Relaxed structures from a DFT study of the fcc Cu(111) / Rh2Si-terminated MnP-type RhSi(101) junction

They can include metastable forms and reference structures, such as a clean host or a free molecule. Learned potentials proposed many of the starting structures, and made any amorphous part.

The stack (98 Cu, 48 Rh and 48 Si atoms), relaxed in r2SCAN under constraints:
194
Lattice="8.605 0 0 0 12.5005 0 0 0 35" pbc="T T F"
Cu 1.395 0 6.5
Cu 5.698 0 6.5
Cu 3.546 1.25 6.5
Cu 7.849 1.25 6.5
Cu 1.395 2.5 6.5
Cu 5.698 2.5 6.5
Cu 3.546 3.75 6.5
Cu 7.849 3.75 6.5
Cu 1.395 5 6.5
Cu 5.698 5 6.5
Cu 3.546 6.25 6.5
Cu 7.849 6.25 6.5
Cu 1.395 7.5 6.5
Cu 5.698 7.5 6.5
Cu 3.546 8.75 6.5
Cu 7.849 8.75 6.5
Cu 1.395 10 6.5
Cu 5.698 10 6.5
Cu 3.546 11.25 6.5
Cu 7.849 11.25 6.5
Cu 2.837 0 8.585
Cu 7.14 0 8.585
Cu 0.686 1.25 8.585
Cu 4.988 1.25 8.585
Cu 2.837 2.5 8.585
Cu 7.14 2.5 8.585
Cu 0.686 3.75 8.585
Cu 4.988 3.75 8.585
Cu 2.837 5 8.585
Cu 7.14 5 8.585
Cu 0.686 6.25 8.585
Cu 4.988 6.25 8.585
Cu 2.837 7.5 8.585
Cu 7.14 7.5 8.585
Cu 0.686 8.75 8.585
Cu 4.988 8.75 8.585
Cu 2.837 10 8.585
Cu 7.14 10 8.585
Cu 0.686 11.25 8.585
Cu 4.988 11.25 8.585
Cu 2.128 1.263 10.636
Cu 6.45 3.753 10.616
Cu 6.435 6.249 10.628
Cu 4.27 7.499 10.65
Cu 2.122 8.759 10.622
Cu 4.295 10.006 10.646
Cu 2.139 11.262 10.605
Cu 4.297 0.022 10.651
Cu 6.443 1.259 10.65
Cu 4.276 2.529 10.688
Cu 8.592 2.503 10.682
Cu 2.136 3.757 10.715
Cu 4.262 4.998 10.693
Cu 8.587 5.007 10.674
Cu 2.107 6.263 10.655
Cu 8.565 7.511 10.687
Cu 6.43 8.756 10.661
Cu 8.56 10.015 10.713
Cu 6.443 11.262 10.698
Cu 8.569 12.497 10.707
Cu 1.457 10.059 12.649
Cu 5.76 0.035 12.749
Cu 3.554 1.283 12.715
Cu 5.757 2.545 12.681
Cu 5.75 4.951 12.655
Cu 3.498 6.258 12.728
Cu 5.724 7.462 12.682
Cu 1.402 7.571 12.731
Cu 3.559 8.759 12.697
Cu 5.761 10.008 12.749
Cu 3.601 11.27 12.676
Cu 1.453 12.478 12.672
Cu 7.859 1.255 12.804
Cu 1.434 2.474 12.779
Cu 7.874 3.753 12.759
Cu 1.426 5.018 12.773
Cu 7.839 6.239 12.782
Cu 7.826 8.75 12.831
Cu 3.597 3.762 13.04
Cu 7.926 11.261 13.093
Cu 4.969 1.509 14.644
Cu 4.969 6.032 14.561
Cu 0.667 0.901 14.723
Cu 0.693 3.736 14.729
Cu 0.673 6.404 14.729
Cu 5.009 8.626 14.677
Cu 0.7 9.135 14.681
Cu 5.038 11.281 14.715
Cu 2.922 10.05 14.759
Cu 2.903 12.46 14.771
Cu 7.096 2.558 14.936
Cu 2.817 7.584 14.907
Cu 7.064 4.949 14.991
Cu 7.053 7.418 15.018
Cu 7.004 0.091 15.089
Cu 2.732 2.391 15.061
Cu 2.791 5.049 15.128
Cu 7.05 9.968 15.121
Rh 4.696 3.587 16.623
Rh 0.36 11.378 16.635
Rh 4.624 0.393 16.798
Rh 0.346 2.188 16.827
Rh 4.636 6.79 16.81
Rh 0.309 8.067 16.841
Rh 4.615 9.844 16.82
Rh 0.342 5.119 16.884
Si 2.128 0.505 16.951
Si 2.242 3.633 17.014
Si 2.211 6.643 17.029
Si 2.113 9.758 16.969
Si 7 3.61 17.293
Si 7.053 0.479 17.412
Si 6.99 6.67 17.391
Si 7.061 9.803 17.458
Si 5.1 2.033 18.415
Si 5.087 5.131 18.436
Si 5.122 8.299 18.518
Si 5.133 11.387 18.495
Si 1.359 11.393 18.9
Si 1.371 2.023 18.994
Si 1.381 5.14 19.047
Si 1.367 8.253 19.005
Rh 3.187 0.444 19.192
Rh 7.493 2.069 19.195
Rh 3.263 3.57 19.193
Rh 7.48 5.113 19.224
Rh 3.221 6.712 19.239
Rh 7.51 8.218 19.245
Rh 3.184 9.838 19.211
Rh 7.547 11.416 19.178
Rh 0.889 0.448 20.863
Rh 5.182 2.017 20.866
Rh 0.894 3.565 20.869
Rh 5.179 5.123 20.881
Rh 0.884 6.703 20.886
Rh 5.183 8.273 20.898
Rh 0.885 9.846 20.867
Rh 5.198 11.401 20.876
Si 7.041 0.471 21.072
Si 7.032 3.575 21.094
Si 7.022 6.686 21.096
Si 7.04 9.83 21.079
Si 3.296 0.454 21.577
Si 3.3 3.575 21.587
Si 3.296 6.702 21.604
Si 3.29 9.832 21.587
Si 1.38 2.016 22.623
Si 1.38 5.141 22.623
Si 1.38 8.266 22.623
Si 1.38 11.391 22.623
Si 6.242 2.016 23.108
Si 6.242 5.141 23.108
Si 6.242 8.266 23.108
Si 6.242 11.391 23.108
Rh 8.093 0.453 23.32
Rh 3.788 2.016 23.339
Rh 8.093 3.578 23.32
Rh 3.788 5.141 23.339
Rh 8.093 6.703 23.32
Rh 3.788 8.266 23.339
Rh 8.093 9.829 23.32
Rh 3.788 11.391 23.339
Rh 5.781 0.453 25
Rh 1.477 2.016 25.02
Rh 5.781 3.578 25
Rh 1.477 5.141 25.02
Rh 5.781 6.703 25
Rh 1.477 8.266 25.02
Rh 5.781 9.829 25
Rh 1.477 11.391 25.02
Si 3.327 0.453 25.231
Si 3.327 3.578 25.231
Si 3.327 6.703 25.231
Si 3.327 9.829 25.231
Si 8.19 0.453 25.717
Si 8.19 3.578 25.717
Si 8.19 6.703 25.717
Si 8.19 9.829 25.717
Si 6.274 2.016 26.761
Si 6.274 5.141 26.761
Si 6.274 8.266 26.761
Si 6.274 11.391 26.761
Si 2.532 2.016 27.247
Si 2.532 5.141 27.247
Si 2.532 8.266 27.247
Si 2.532 11.391 27.247
Rh 4.383 0.453 27.458
Rh 0.078 2.016 27.477
Rh 4.383 3.578 27.458
Rh 0.078 5.141 27.477
Rh 4.383 6.703 27.458
Rh 0.078 8.266 27.477
Rh 4.383 9.829 27.458
Rh 0.078 11.391 27.477

The stack (100 Cu, 49 Rh and 49 Si atoms), relaxed in r2SCAN under constraints:
198
Lattice="8.605 0 0 0 12.5005 0 0 0 35" pbc="T T F"
Cu 1.395 0 6.5
Cu 5.698 0 6.5
Cu 3.546 1.25 6.5
Cu 7.849 1.25 6.5
Cu 1.395 2.5 6.5
Cu 5.698 2.5 6.5
Cu 3.546 3.75 6.5
Cu 7.849 3.75 6.5
Cu 1.395 5 6.5
Cu 5.698 5 6.5
Cu 3.546 6.25 6.5
Cu 7.849 6.25 6.5
Cu 1.395 7.5 6.5
Cu 5.698 7.5 6.5
Cu 3.546 8.75 6.5
Cu 7.849 8.75 6.5
Cu 1.395 10 6.5
Cu 5.698 10 6.5
Cu 3.546 11.25 6.5
Cu 7.849 11.25 6.5
Cu 2.837 0 8.585
Cu 7.14 0 8.585
Cu 0.686 1.25 8.585
Cu 4.988 1.25 8.585
Cu 2.837 2.5 8.585
Cu 7.14 2.5 8.585
Cu 0.686 3.75 8.585
Cu 4.988 3.75 8.585
Cu 2.837 5 8.585
Cu 7.14 5 8.585
Cu 0.686 6.25 8.585
Cu 4.988 6.25 8.585
Cu 2.837 7.5 8.585
Cu 7.14 7.5 8.585
Cu 0.686 8.75 8.585
Cu 4.988 8.75 8.585
Cu 2.837 10 8.585
Cu 7.14 10 8.585
Cu 0.686 11.25 8.585
Cu 4.988 11.25 8.585
Cu 4.281 0.002 10.628
Cu 6.426 1.265 10.647
Cu 4.276 2.517 10.64
Cu 8.589 5.007 10.649
Cu 8.593 7.505 10.644
Cu 8.564 0.005 10.687
Cu 2.111 1.249 10.651
Cu 8.567 2.504 10.651
Cu 2.129 3.754 10.666
Cu 6.428 3.778 10.667
Cu 4.278 5.018 10.684
Cu 2.138 6.256 10.685
Cu 6.423 6.261 10.694
Cu 4.276 7.502 10.691
Cu 6.426 8.739 10.666
Cu 2.129 8.763 10.68
Cu 4.281 9.996 10.656
Cu 8.577 10.011 10.67
Cu 6.437 11.241 10.653
Cu 2.118 11.261 10.672
Cu 3.565 1.251 12.664
Cu 1.382 2.499 12.708
Cu 5.721 2.545 12.706
Cu 7.88 3.773 12.734
Cu 7.891 6.257 12.716
Cu 1.438 7.507 12.75
Cu 7.884 8.739 12.715
Cu 5.731 9.975 12.729
Cu 3.578 11.257 12.698
Cu 5.748 12.493 12.673
Cu 1.38 0.002 12.779
Cu 7.844 1.261 12.782
Cu 3.583 3.775 12.754
Cu 1.433 4.995 12.759
Cu 5.697 5.021 12.824
Cu 3.573 6.261 12.85
Cu 5.695 7.504 12.83
Cu 3.58 8.751 12.783
Cu 1.399 10.025 12.77
Cu 7.874 11.257 12.823
Cu 5.067 1.242 14.647
Cu 2.834 2.504 14.67
Cu 5.061 11.252 14.712
Cu 2.839 12.482 14.741
Cu 7.18 2.556 14.807
Cu 7.181 5.028 14.776
Cu 0.722 6.258 14.803
Cu 7.182 7.477 14.768
Cu 0.711 8.735 14.802
Cu 7.19 9.938 14.799
Cu 2.862 10.028 14.758
Cu 0.681 1.275 14.868
Cu 0.708 3.772 14.861
Cu 2.868 4.99 14.929
Cu 2.869 7.54 14.938
Cu 7.163 0 14.964
Cu 5 3.719 14.984
Cu 4.996 8.808 15.011
Cu 4.993 6.264 15.074
Cu 0.692 11.211 15.173
Si 3.714 1.349 16.507
Rh 3.734 11.283 16.904
Rh 2.047 3.245 17.035
Rh 1.979 6.256 17.038
Rh 1.931 9.219 16.998
Rh 1.632 0.362 17.088
Rh 6.179 1.939 17.071
Si 8.191 3.298 17.117
Rh 6.256 4.841 17.093
Si 8.201 6.285 17.105
Rh 6.28 7.739 17.086
Rh 6.442 10.746 17.076
Si 7.908 0.127 17.247
Si 8.209 9.247 17.159
Si 4.343 6.307 17.548
Si 4.431 9.178 17.58
Si 4.375 3.438 17.716
Si 5.194 0.084 18.104
Si 2.141 11.036 18.649
Si 2.397 1.7 18.842
Si 2.437 4.797 18.809
Si 2.45 7.814 18.78
Si 7.307 1.775 19.273
Si 7.289 4.811 19.252
Si 7.294 7.824 19.256
Si 7.399 10.926 19.294
Rh 0.424 0.161 19.523
Rh 0.562 3.303 19.493
Rh 0.559 6.298 19.507
Rh 4.828 7.787 19.518
Rh 0.569 9.308 19.498
Rh 4.922 10.745 19.454
Rh 4.873 1.882 19.567
Rh 4.832 4.867 19.555
Rh 2.507 10.997 21.105
Rh 6.782 0.082 21.156
Rh 2.519 1.666 21.187
Rh 6.839 3.268 21.175
Rh 2.513 4.793 21.204
Rh 6.834 6.331 21.174
Rh 2.523 7.867 21.19
Rh 6.837 9.405 21.161
Si 4.354 0.057 21.294
Si 4.36 3.261 21.441
Si 4.37 6.339 21.432
Si 4.361 9.426 21.387
Si 0.63 0.082 21.877
Si 0.621 3.218 21.882
Si 0.62 6.336 21.888
Si 0.633 9.449 21.876
Si 7.312 1.647 22.919
Si 7.312 4.772 22.919
Si 7.312 7.898 22.919
Si 7.312 11.023 22.919
Si 3.57 1.647 23.405
Si 3.57 4.772 23.405
Si 3.57 7.898 23.405
Si 3.57 11.023 23.405
Rh 5.421 0.085 23.617
Rh 1.116 1.647 23.636
Rh 5.421 3.21 23.617
Rh 1.116 4.772 23.636
Rh 5.421 6.335 23.617
Rh 1.116 7.898 23.636
Rh 5.421 9.46 23.617
Rh 1.116 11.023 23.636
Rh 3.109 0.085 25.297
Rh 7.409 1.647 25.316
Rh 3.109 3.21 25.297
Rh 7.409 4.772 25.316
Rh 3.109 6.335 25.297
Rh 7.409 7.898 25.316
Rh 3.109 9.46 25.297
Rh 7.409 11.023 25.316
Si 0.655 0.085 25.528
Si 0.655 3.21 25.528
Si 0.655 6.335 25.528
Si 0.655 9.46 25.528
Si 5.518 0.085 26.014
Si 5.518 3.21 26.014
Si 5.518 6.335 26.014
Si 5.518 9.46 26.014
Si 3.602 1.647 27.058
Si 3.602 4.772 27.058
Si 3.602 7.898 27.058
Si 3.602 11.023 27.058
Si 8.465 1.647 27.543
Si 8.465 4.772 27.543
Si 8.465 7.898 27.543
Si 8.465 11.023 27.543
Rh 1.71 0.085 27.755
Rh 6.011 1.647 27.774
Rh 1.71 3.21 27.755
Rh 6.011 4.772 27.774
Rh 1.71 6.335 27.755
Rh 6.011 7.898 27.774
Rh 1.71 9.46 27.755
Rh 6.011 11.023 27.774

One of the parted halves (100 Cu atoms), relaxed in r2SCAN with the first 40 atoms held:
100
Lattice="8.605 0 0 0 12.5005 0 0 0 35" pbc="T T F"
Cu 1.395 0 6.5
Cu 5.698 0 6.5
Cu 3.546 1.25 6.5
Cu 7.849 1.25 6.5
Cu 1.395 2.5 6.5
Cu 5.698 2.5 6.5
Cu 3.546 3.75 6.5
Cu 7.849 3.75 6.5
Cu 1.395 5 6.5
Cu 5.698 5 6.5
Cu 3.546 6.25 6.5
Cu 7.849 6.25 6.5
Cu 1.395 7.5 6.5
Cu 5.698 7.5 6.5
Cu 3.546 8.75 6.5
Cu 7.849 8.75 6.5
Cu 1.395 10 6.5
Cu 5.698 10 6.5
Cu 3.546 11.25 6.5
Cu 7.849 11.25 6.5
Cu 2.837 0 8.585
Cu 7.14 0 8.585
Cu 0.686 1.25 8.585
Cu 4.988 1.25 8.585
Cu 2.837 2.5 8.585
Cu 7.14 2.5 8.585
Cu 0.686 3.75 8.585
Cu 4.988 3.75 8.585
Cu 2.837 5 8.585
Cu 7.14 5 8.585
Cu 0.686 6.25 8.585
Cu 4.988 6.25 8.585
Cu 2.837 7.5 8.585
Cu 7.14 7.5 8.585
Cu 0.686 8.75 8.585
Cu 4.988 8.75 8.585
Cu 2.837 10 8.585
Cu 7.14 10 8.585
Cu 0.686 11.25 8.585
Cu 4.988 11.25 8.585
Cu 4.282 0 10.665
Cu 8.584 -0.001 10.665
Cu 2.13 1.25 10.666
Cu 6.433 1.25 10.665
Cu 4.282 2.5 10.665
Cu 8.584 2.5 10.665
Cu 2.13 3.75 10.665
Cu 6.433 3.75 10.665
Cu 4.282 5 10.665
Cu 8.584 5 10.665
Cu 2.13 6.25 10.665
Cu 6.433 6.25 10.665
Cu 4.282 7.5 10.665
Cu 8.584 7.5 10.665
Cu 2.13 8.75 10.665
Cu 6.432 8.75 10.665
Cu 4.281 10 10.665
Cu 8.584 10 10.665
Cu 2.13 11.25 10.665
Cu 6.433 11.25 10.665
Cu 1.424 -0.001 12.745
Cu 5.726 -0.001 12.745
Cu 3.575 1.249 12.745
Cu 7.877 1.249 12.745
Cu 1.424 2.499 12.745
Cu 5.726 2.499 12.745
Cu 3.575 3.749 12.746
Cu 7.878 3.749 12.745
Cu 1.423 4.999 12.746
Cu 5.726 4.999 12.745
Cu 3.575 6.249 12.745
Cu 7.878 6.249 12.745
Cu 1.423 7.499 12.745
Cu 5.726 7.499 12.745
Cu 3.575 8.749 12.745
Cu 7.877 8.749 12.745
Cu 1.424 9.999 12.745
Cu 5.726 9.999 12.745
Cu 3.575 11.25 12.745
Cu 7.877 11.249 12.745
Cu 0.711 1.243 14.812
Cu 5.014 1.243 14.814
Cu 2.862 2.493 14.813
Cu 7.165 2.494 14.813
Cu 0.711 3.743 14.814
Cu 5.013 3.743 14.814
Cu 2.862 4.994 14.815
Cu 7.165 4.994 14.812
Cu 0.712 6.244 14.815
Cu 5.013 6.243 14.814
Cu 2.862 7.494 14.813
Cu 7.164 7.493 14.813
Cu 0.709 8.743 14.813
Cu 5.013 8.743 14.814
Cu 2.862 9.994 14.813
Cu 7.164 9.994 14.813
Cu 0.71 11.244 14.813
Cu 5.014 11.244 14.813
Cu 2.862 12.494 14.813
Cu 7.164 12.494 14.814

One of the parted halves (48 Rh and 48 Si atoms), relaxed in r2SCAN with the first 48 atoms held:
96
Lattice="8.605 0 0 0 12.5005 0 0 0 35" pbc="T T F"
Si 1.797 0.952 22.826
Si 1.797 4.078 22.826
Si 1.797 7.203 22.826
Si 1.797 10.328 22.826
Si 6.659 0.952 23.312
Si 6.659 4.078 23.312
Si 6.659 7.203 23.312
Si 6.659 10.328 23.312
Rh 4.206 0.952 23.542
Rh 8.51 2.515 23.523
Rh 4.206 4.078 23.542
Rh 8.51 5.64 23.523
Rh 4.206 7.203 23.542
Rh 8.51 8.765 23.523
Rh 4.206 10.328 23.542
Rh 8.51 11.89 23.523
Rh 1.894 0.952 25.223
Rh 6.199 2.515 25.204
Rh 1.894 4.078 25.223
Rh 6.199 5.64 25.204
Rh 1.894 7.203 25.223
Rh 6.199 8.765 25.204
Rh 1.894 10.328 25.223
Rh 6.199 11.89 25.204
Si 3.745 2.515 25.435
Si 3.745 5.64 25.435
Si 3.745 8.765 25.435
Si 3.745 11.89 25.435
Si 0.002 2.515 25.92
Si 0.002 5.64 25.92
Si 0.002 8.765 25.92
Si 0.002 11.89 25.92
Si 6.692 0.952 26.964
Si 6.692 4.078 26.964
Si 6.692 7.203 26.964
Si 6.692 10.328 26.964
Si 2.949 0.952 27.45
Si 2.949 4.078 27.45
Si 2.949 7.203 27.45
Si 2.949 10.328 27.45
Rh 0.495 0.952 27.681
Rh 4.8 2.515 27.662
Rh 0.495 4.078 27.681
Rh 4.8 5.64 27.662
Rh 0.495 7.203 27.681
Rh 4.8 8.765 27.662
Rh 0.495 10.328 27.681
Rh 4.8 11.89 27.662
Rh 5.094 2.512 17.043
Rh 5.095 5.637 17.043
Rh 5.095 8.762 17.043
Rh 5.094 11.888 17.041
Rh 0.776 0.947 17.06
Rh 0.782 4.079 17.061
Rh 0.777 7.208 17.062
Rh 0.781 10.323 17.062
Si 2.613 2.512 17.163
Si 2.615 5.643 17.161
Si 2.619 8.764 17.16
Si 2.615 11.889 17.159
Si 7.478 2.514 17.58
Si 7.479 5.639 17.578
Si 7.477 8.764 17.58
Si 7.478 11.888 17.575
Si 5.549 0.949 18.673
Si 5.55 4.075 18.673
Si 5.55 7.2 18.673
Si 5.55 10.327 18.673
Si 1.791 0.951 19.188
Si 1.794 4.078 19.189
Si 1.792 7.204 19.19
Si 1.791 10.328 19.189
Rh 7.925 0.949 19.432
Rh 3.623 2.514 19.403
Rh 7.927 4.076 19.432
Rh 3.623 5.643 19.403
Rh 7.926 7.199 19.433
Rh 3.625 8.768 19.404
Rh 7.925 10.328 19.432
Rh 3.623 11.89 19.402
Rh 5.598 0.951 21.083
Rh 1.31 2.514 21.078
Rh 5.598 4.075 21.083
Rh 1.31 5.639 21.078
Rh 5.598 7.2 21.083
Rh 1.31 8.765 21.078
Rh 5.598 10.327 21.083
Rh 1.31 11.889 21.078
Si 7.452 2.513 21.293
Si 7.452 5.638 21.294
Si 7.452 8.764 21.293
Si 7.452 11.889 21.294
Si 3.715 2.515 21.791
Si 3.715 5.64 21.79
Si 3.715 8.765 21.791
Si 3.714 11.89 21.79
